Relaxed surfaces of YSeAsCd (P-3)

Miller indices refer to the conventional cell with roughly a = 7.4 Å, c = 13.6 Å. A slab's termination, or an adsorbate's site, needn't be the most stable one. Unless it was free, the lattice is the bulk crystal's, which may come from another functional.

A (0001) slab (6 As, 6 Cd, 6 Se and 6 Y atoms), relaxed in r2SCAN+rVV10:
24
Lattice="7.3696 0 0 -3.6848 6.3823 0 0 0 27.8311" pbc="T T F"
Se 2.457 0 8.837
Se -1.228 2.128 8.837
Se 2.457 4.255 8.837
Y 0 0 10.11
Y 3.685 2.127 10.109
Y 0 4.255 10.11
As 4.912 0.002 11.975
As 1.231 2.127 11.975
As 4.912 4.253 11.975
Cd -1.224 2.129 12.981
Cd 2.453 4.258 12.981
Cd -1.229 6.378 12.981
Cd 4.914 0.004 14.85
Cd 1.231 2.125 14.85
Cd 4.909 4.254 14.85
As -1.227 2.129 15.856
As 2.454 4.255 15.856
As -1.227 6.38 15.856
Y 0 0 17.721
Y 3.685 2.127 17.721
Y 0 4.255 17.722
Se 4.913 0 18.994
Se 1.228 2.128 18.994
Se -2.456 4.255 18.994
